Relaxed structures: Ti3Ru4Al

Films of Ti3Ru4Al with (100) faces were cut to different thicknesses. Each has the bulk's composition, and bare surfaces. Indices refer to the conventional cell of the ordered crystal (I4/mmm). On the cubic axes of the simpler crystal in which Al and Ti aren't told apart, (100) is of the type {110}. The in-plane lattice was held at the bulk's, and all atoms relaxed.

Ti3Ru4Al (I4/mmm), relaxed in r2SCAN:
{"group": "I4/mmm", "cell": {"a": 4.304, "c": 12.188}, "sites": [["Al", "2b", 0, 0, 0.5], ["Ru", "8g", 0, 0.5, 0.1257], ["Ti", "2a", 0, 0, 0], ["Ti", "4e", 0, 0, 0.2537]]}

Ti3Ru4Al (I4/mmm), relaxed in PBEsol:
{"group": "I4/mmm", "cell": {"a": 4.281, "c": 12.12}, "sites": [["Al", "2b", 0, 0, 0.5], ["Ru", "8g", 0, 0.5, 0.1259], ["Ti", "2a", 0, 0, 0], ["Ti", "4e", 0, 0, 0.2532]]}

Ti3Ru4Al (I4/mmm), relaxed in r2SCAN+D3(BJ)-ATM:
{"group": "I4/mmm", "cell": {"a": 4.294, "c": 12.16}, "sites": [["Al", "2b", 0, 0, 0.5], ["Ru", "8g", 0, 0.5, 0.1257], ["Ti", "2a", 0, 0, 0], ["Ti", "4e", 0, 0, 0.2536]]}

The (100) surface of Ti3Ru4Al (I4/mmm), 4.3 Å film, relaxed in r2SCAN:
16
Lattice="12.1879 0 0 0 4.3038 0 0 0 15.1403" pbc="T T F"
Al 0 2.152 6.491
Ti 2.975 2.152 6.519
Ti 9.213 2.152 6.519
Ru 1.5 0 6.627
Ru 4.509 0 6.584
Ru 7.679 0 6.584
Ru 10.688 0 6.627
Ti 6.094 2.152 6.575
Ru 4.594 2.152 8.513
Ru 7.594 2.152 8.513
Ti 0 0 8.566
Ti 3.119 0 8.622
Al 6.094 0 8.649
Ti 9.069 0 8.622
Ru 1.585 2.152 8.556
Ru 10.603 2.152 8.556

The (100) surface of Ti3Ru4Al (I4/mmm), 4.3 Å film, relaxed in PBEsol:
16
Lattice="12.1204 0 0 0 4.2805 0 0 0 15.1403" pbc="T T F"
Al 0 2.14 6.463
Ti 2.966 2.14 6.515
Ti 9.155 2.14 6.515
Ru 1.502 0 6.634
Ru 4.486 0 6.6
Ru 7.634 0 6.6
Ru 10.619 0 6.634
Ti 6.06 2.14 6.583
Ru 1.574 2.14 8.541
Ru 4.558 2.14 8.507
Ru 7.562 2.14 8.507
Ru 10.546 2.14 8.541
Ti 0 0 8.557
Ti 3.094 0 8.625
Ti 9.026 0 8.625
Al 6.06 0 8.678

The (100) surface of Ti3Ru4Al (I4/mmm), 4.3 Å film, relaxed in r2SCAN+D3(BJ)-ATM:
16
Lattice="12.1602 0 0 0 4.2943 0 0 0 15.1403" pbc="T T F"
Al 0 2.147 6.49
Ti 2.969 2.147 6.517
Ti 9.191 2.147 6.517
Ru 1.498 0 6.626
Ru 4.501 0 6.583
Ru 7.659 0 6.583
Ru 10.662 0 6.626
Ti 6.08 2.147 6.573
Ru 4.582 2.147 8.514
Ru 7.578 2.147 8.514
Ti 0 0 8.568
Ti 3.111 0 8.624
Ti 9.049 0 8.624
Ru 1.579 2.147 8.557
Ru 10.582 2.147 8.557
Al 6.08 0 8.65

The (100) surface of Ti3Ru4Al (I4/mmm), 6.4 Å film, relaxed in r2SCAN:
24
Lattice="12.1879 0 0 0 4.3038 0 0 0 17.2805" pbc="T T F"
Al 0 2.152 6.465
Ti 2.97 2.152 6.498
Ti 9.218 2.152 6.498
Ru 1.491 0 6.583
Ru 4.555 0 6.581
Ru 7.633 0 6.581
Ru 10.697 0 6.583
Ti 6.094 2.152 6.596
Ti 0 0 8.64
Ti 3.079 0 8.64
Al 6.094 0 8.64
Ti 9.109 0 8.64
Ru 1.551 2.152 8.64
Ru 4.542 2.152 8.64
Ru 7.646 2.152 8.64
Ru 10.636 2.152 8.64
Ru 1.491 0 10.697
Ru 4.555 0 10.699
Ru 7.633 0 10.699
Ru 10.697 0 10.697
Ti 6.094 2.152 10.684
Al 0 2.152 10.815
Ti 2.97 2.152 10.783
Ti 9.218 2.152 10.783

The (100) surface of Ti3Ru4Al (I4/mmm), 6.4 Å film, relaxed in PBEsol:
24
Lattice="12.1204 0 0 0 4.2805 0 0 0 17.2805" pbc="T T F"
Al 0 2.14 6.45
Ti 2.955 2.14 6.507
Ti 9.165 2.14 6.507
Ru 1.484 0 6.599
Ru 4.528 0 6.593
Ru 7.593 0 6.593
Ru 10.636 0 6.599
Ti 6.06 2.14 6.601
Ti 0 0 8.64
Ti 3.056 0 8.64
Al 6.06 0 8.64
Ti 9.065 0 8.64
Ru 1.543 2.14 8.64
Ru 4.513 2.14 8.64
Ru 7.608 2.14 8.64
Ru 10.578 2.14 8.64
Ru 1.484 0 10.681
Ru 4.528 0 10.687
Ru 7.593 0 10.687
Ru 10.636 0 10.681
Ti 6.06 2.14 10.68
Al 0 2.14 10.831
Ti 2.955 2.14 10.774
Ti 9.165 2.14 10.774

The (100) surface of Ti3Ru4Al (I4/mmm), 6.4 Å film, relaxed in r2SCAN+D3(BJ)-ATM:
24
Lattice="12.1602 0 0 0 4.2943 0 0 0 17.2805" pbc="T T F"
Al 0 2.147 6.469
Ti 2.965 2.147 6.499
Ti 9.195 2.147 6.499
Ru 1.487 0 6.585
Ru 4.545 0 6.582
Ru 7.615 0 6.582
Ru 10.673 0 6.585
Ti 6.08 2.147 6.597
Ti 0 0 8.64
Ti 3.071 0 8.64
Al 6.08 0 8.64
Ti 9.089 0 8.64
Ru 1.547 2.147 8.64
Ru 4.532 2.147 8.64
Ru 7.628 2.147 8.64
Ru 10.613 2.147 8.64
Ru 1.487 0 10.696
Ru 4.545 0 10.698
Ru 7.615 0 10.698
Ru 10.673 0 10.696
Ti 6.08 2.147 10.683
Al 0 2.147 10.812
Ti 2.965 2.147 10.782
Ti 9.195 2.147 10.782

The (100) surface of Ti3Ru4Al (I4/mmm), 8.6 Å film, relaxed in r2SCAN:
32
Lattice="12.1879 0 0 0 4.3038 0 0 0 19.4208" pbc="T T F"
Al 0 2.152 6.499
Ti 2.979 2.152 6.488
Ti 9.209 2.152 6.488
Ru 1.492 0 6.597
Ru 4.553 0 6.563
Ru 7.635 0 6.563
Ru 10.696 0 6.597
Ti 6.094 2.152 6.609
Ti 0 0 8.627
Ti 3.088 0 8.6
Al 6.094 0 8.645
Ti 9.1 0 8.6
Ru 4.551 2.152 8.617
Ru 7.637 2.152 8.617
Ru 1.54 2.152 8.653
Ru 10.648 2.152 8.653
Ru 1.543 0 10.804
Ru 4.554 0 10.768
Ru 7.634 0 10.768
Ru 10.645 0 10.804
Al 0 2.152 10.776
Ti 3.006 2.152 10.821
Ti 6.094 2.152 10.794
Ti 9.182 2.152 10.821
Ti 0 0 12.812
Ru 4.602 2.152 12.824
Ru 7.586 2.152 12.824
Ti 3.115 0 12.932
Al 6.094 0 12.922
Ti 9.073 0 12.932
Ru 1.541 2.152 12.857
Ru 10.647 2.152 12.857

The (100) surface of Ti3Ru4Al (I4/mmm), 8.6 Å film, relaxed in PBEsol:
32
Lattice="12.1204 0 0 0 4.2805 0 0 0 19.4208" pbc="T T F"
Al 0 2.14 6.491
Ti 2.968 2.14 6.501
Ti 9.153 2.14 6.501
Ru 1.487 0 6.62
Ru 4.525 0 6.583
Ru 7.595 0 6.583
Ru 10.633 0 6.62
Ti 6.06 2.14 6.617
Ti 0 0 8.632
Ti 3.065 0 8.607
Ti 9.055 0 8.607
Ru 4.525 2.14 8.621
Ru 7.596 2.14 8.621
Al 6.06 0 8.652
Ru 1.532 2.14 8.659
Ru 10.588 2.14 8.659
Ru 1.536 0 10.799
Ru 4.528 0 10.762
Ru 7.592 0 10.762
Ru 10.585 0 10.799
Al 0 2.14 10.768
Ti 2.995 2.14 10.814
Ti 6.06 2.14 10.788
Ti 9.125 2.14 10.814
Ti 0 0 12.804
Ru 1.535 2.14 12.838
Ru 4.573 2.14 12.801
Ru 7.548 2.14 12.801
Ru 10.586 2.14 12.838
Ti 3.092 0 12.92
Al 6.06 0 12.93
Ti 9.028 0 12.92

The (100) surface of Ti3Ru4Al (I4/mmm), 8.6 Å film, relaxed in r2SCAN+D3(BJ)-ATM:
32
Lattice="12.1602 0 0 0 4.2943 0 0 0 19.4208" pbc="T T F"
Al 0 2.147 6.504
Ti 2.973 2.147 6.491
Ti 9.188 2.147 6.491
Ru 1.488 0 6.601
Ru 4.542 0 6.568
Ru 7.618 0 6.568
Ru 10.672 0 6.601
Ti 6.08 2.147 6.611
Ti 0 0 8.632
Ti 3.08 0 8.603
Al 6.08 0 8.648
Ti 9.081 0 8.603
Ru 4.541 2.147 8.62
Ru 7.619 2.147 8.62
Ru 1.536 2.147 8.656
Ru 10.625 2.147 8.656
Ru 1.539 0 10.801
Ru 4.544 0 10.765
Ru 7.616 0 10.765
Ru 10.621 0 10.801
Al 0 2.147 10.773
Ti 3.001 2.147 10.818
Ti 6.08 2.147 10.789
Ti 9.16 2.147 10.818
Ti 0 0 12.81
Ru 4.592 2.147 12.82
Ru 7.568 2.147 12.82
Ti 3.107 0 12.93
Al 6.08 0 12.917
Ti 9.053 0 12.93
Ru 1.538 2.147 12.853
Ru 10.623 2.147 12.853

The (100) surface of Ti3Ru4Al (I4/mmm), 10.7 Å film, relaxed in r2SCAN:
40
Lattice="12.1879 0 0 0 4.3038 0 0 0 21.561" pbc="T T F"
Al 0 2.152 6.479
Ti 2.978 2.152 6.481
Ti 9.21 2.152 6.481
Ru 1.492 0 6.582
Ru 4.554 0 6.563
Ru 7.634 0 6.563
Ru 10.696 0 6.582
Ti 6.094 2.152 6.619
Ti 0 0 8.628
Ti 3.082 0 8.601
Ti 9.106 0 8.601
Ru 1.544 2.152 8.635
Ru 4.554 2.152 8.625
Ru 7.634 2.152 8.625
Ru 10.644 2.152 8.635
Al 6.094 0 8.661
Ru 1.536 0 10.781
Ru 4.566 0 10.781
Ru 7.622 0 10.781
Ru 10.652 0 10.781
Al 0 2.152 10.781
Ti 2.988 2.152 10.781
Ti 6.094 2.152 10.781
Ti 9.2 2.152 10.781
Ti 0 0 12.933
Al 6.094 0 12.901
Ru 1.544 2.152 12.926
Ru 4.554 2.152 12.936
Ru 7.634 2.152 12.936
Ru 10.644 2.152 12.926
Ti 3.082 0 12.96
Ti 9.106 0 12.96
Ti 6.094 2.152 14.942
Ru 1.492 0 14.979
Ru 4.554 0 14.998
Ru 7.634 0 14.998
Ru 10.696 0 14.979
Al 0 2.152 15.082
Ti 2.978 2.152 15.08
Ti 9.21 2.152 15.08

The (100) surface of Ti3Ru4Al (I4/mmm), 10.7 Å film, relaxed in PBEsol:
40
Lattice="12.1204 0 0 0 4.2805 0 0 0 21.561" pbc="T T F"
Al 0 2.14 6.475
Ti 2.969 2.14 6.498
Ti 9.151 2.14 6.498
Ru 1.491 0 6.614
Ru 4.528 0 6.59
Ru 7.593 0 6.59
Ru 10.629 0 6.614
Ti 6.06 2.14 6.633
Ti 0 0 8.637
Ti 3.059 0 8.613
Ti 9.061 0 8.613
Ru 1.536 2.14 8.647
Ru 4.527 2.14 8.637
Ru 7.593 2.14 8.637
Ru 10.584 2.14 8.647
Al 6.06 0 8.672
Ru 1.527 0 10.781
Ru 4.538 0 10.781
Ru 7.582 0 10.781
Ru 10.593 0 10.781
Al 0 2.14 10.781
Ti 2.974 2.14 10.781
Ti 6.06 2.14 10.781
Ti 9.146 2.14 10.781
Ti 0 0 12.924
Ti 3.059 0 12.948
Al 6.06 0 12.889
Ti 9.061 0 12.948
Ru 1.536 2.14 12.914
Ru 4.527 2.14 12.925
Ru 7.593 2.14 12.925
Ru 10.584 2.14 12.914
Ru 1.491 0 14.947
Ru 10.629 0 14.947
Ti 6.06 2.14 14.929
Ru 4.528 0 14.971
Ru 7.593 0 14.971
Al 0 2.14 15.086
Ti 2.969 2.14 15.063
Ti 9.151 2.14 15.063

The (100) surface of Ti3Ru4Al (I4/mmm), 10.7 Å film, relaxed in r2SCAN+D3(BJ)-ATM:
40
Lattice="12.1602 0 0 0 4.2943 0 0 0 21.561" pbc="T T F"
Al 0 2.147 6.486
Ti 2.972 2.147 6.485
Ti 9.188 2.147 6.485
Ru 1.489 0 6.588
Ru 4.544 0 6.57
Ru 7.616 0 6.57
Ru 10.671 0 6.588
Ti 6.08 2.147 6.623
Ti 0 0 8.634
Ti 3.074 0 8.606
Ti 9.086 0 8.606
Ru 1.539 2.147 8.64
Ru 4.544 2.147 8.63
Ru 7.616 2.147 8.63
Ru 10.621 2.147 8.64
Al 6.08 0 8.666
Ru 1.532 0 10.781
Ru 4.556 0 10.781
Ru 7.604 0 10.781
Ru 10.629 0 10.781
Al 0 2.147 10.781
Ti 2.983 2.147 10.781
Ti 6.08 2.147 10.781
Ti 9.178 2.147 10.781
Ti 0 0 12.927
Al 6.08 0 12.896
Ru 1.539 2.147 12.921
Ru 4.544 2.147 12.931
Ru 7.616 2.147 12.931
Ru 10.621 2.147 12.921
Ti 3.074 0 12.955
Ti 9.086 0 12.955
Ti 6.08 2.147 14.938
Ru 1.489 0 14.973
Ru 4.544 0 14.992
Ru 7.616 0 14.992
Ru 10.671 0 14.973
Al 0 2.147 15.075
Ti 2.972 2.147 15.076
Ti 9.188 2.147 15.076
